Relaxed structures: Im-3m Mo(110) on I4/mmm Hf3Te2(001)

6 cells of Mo(110) on 3 of Hf3Te2(001), with [1-1-1] along [1-10]; the film is strained by +1.2% and −4.6% in the plane and +1.2% along its normal. The learned potential PET-MAD placed the film on the substrate, for up to three pairs of terminations. DFT then relaxed up to 6 Å on each side of the interface, with the rest of the substrate held and the rest of the film rigid, and the same atoms of each slab alone.

The interface (Hf18Mo36Te12), relaxed in r2SCAN+rVV10:
66
Lattice="3.6801 3.6801 0 -7.3601 3.6801 0 0 0 43.2" pbc="T T F"
Te -1.835 1.838 7.372
Te -5.515 5.519 7.372
Te -1.835 5.519 7.372
Hf -3.678 3.678 8.694
Hf 0.002 3.678 8.694
Hf -3.678 7.358 8.694
Hf -1.838 1.838 10.378
Hf -5.518 5.518 10.378
Hf -1.838 5.518 10.378
Hf 0 0 12.078
Hf -3.68 3.68 12.078
Hf 0 3.68 12.078
Te -1.84 1.84 13.393
Te 1.84 1.84 13.393
Te -1.84 5.52 13.393
Te 0 0 16.476
Te -3.68 3.68 16.476
Te 0 3.68 16.476
Hf -1.84 1.84 17.79
Hf 1.84 1.84 17.79
Hf -1.84 5.52 17.79
Hf -7.333 3.675 19.496
Hf -3.705 3.684 19.496
Hf -0.003 3.679 19.473
Hf -1.842 1.837 21.18
Hf -5.48 5.532 21.256
Hf -1.878 5.506 21.261
Te 0.01 0.055 22.443
Te -3.689 3.625 22.445
Te -0.001 3.675 22.396
Mo -5.508 3.693 24.682
Mo -3.667 5.531 24.659
Mo -1.237 0.648 24.79
Mo 0.623 2.452 24.776
Mo -2.411 3.057 24.785
Mo -0.591 4.932 24.77
Mo -3.975 3.397 26.934
Mo -7.034 3.986 26.938
Mo -2.136 5.233 26.939
Mo -5.194 5.83 26.942
Mo -0.901 2.774 26.994
Mo 0.931 4.611 26.994
Mo -1.211 0.617 29.22
Mo 0.628 2.453 29.22
Mo -2.438 3.087 29.22
Mo -5.504 3.691 29.207
Mo -0.597 4.931 29.219
Mo -3.665 5.531 29.206
Mo -0.904 2.772 31.495
Mo -3.971 3.385 31.495
Mo -7.038 3.998 31.495
Mo 0.936 4.612 31.495
Mo -2.131 5.225 31.495
Mo -5.198 5.838 31.495
Mo -1.208 0.625 33.74
Mo 0.632 2.465 33.74
Mo -2.434 3.078 33.74
Mo -5.501 3.692 33.74
Mo -0.594 4.918 33.74
Mo -3.661 5.532 33.74
Mo -0.902 2.769 35.913
Mo -3.969 3.382 35.913
Mo -7.036 3.995 35.913
Mo 0.938 4.609 35.913
Mo -2.129 5.222 35.913
Mo -5.196 5.836 35.913

The strained slab of Im-3m Mo(110) alone (Mo36), relaxed in r2SCAN+rVV10:
36
Lattice="3.6801 3.6801 0 -7.3601 3.6801 0 0 0 25.6" pbc="T T F"
Mo -1.213 0.621 7.216
Mo 0.627 2.461 7.216
Mo -2.439 3.074 7.216
Mo -5.506 3.688 7.216
Mo -0.599 4.915 7.216
Mo -3.666 5.528 7.216
Mo -0.907 2.768 9.396
Mo -3.973 3.381 9.396
Mo -7.04 3.994 9.396
Mo 0.933 4.608 9.396
Mo -2.133 5.221 9.396
Mo -5.2 5.835 9.396
Mo -1.213 0.621 11.654
Mo 0.627 2.461 11.654
Mo -2.44 3.074 11.654
Mo -5.507 3.688 11.654
Mo -0.6 4.914 11.654
Mo -3.667 5.528 11.654
Mo -0.907 2.768 13.921
Mo -3.974 3.381 13.921
Mo -7.041 3.995 13.921
Mo 0.933 4.608 13.921
Mo -2.134 5.222 13.921
Mo -5.201 5.835 13.921
Mo -1.21 0.621 16.166
Mo 0.63 2.461 16.166
Mo -2.437 3.075 16.166
Mo -5.504 3.688 16.166
Mo -0.597 4.915 16.166
Mo -3.664 5.528 16.166
Mo -0.905 2.765 18.339
Mo -3.972 3.378 18.339
Mo -7.038 3.992 18.339
Mo 0.935 4.605 18.339
Mo -2.132 5.219 18.339
Mo -5.198 5.832 18.339
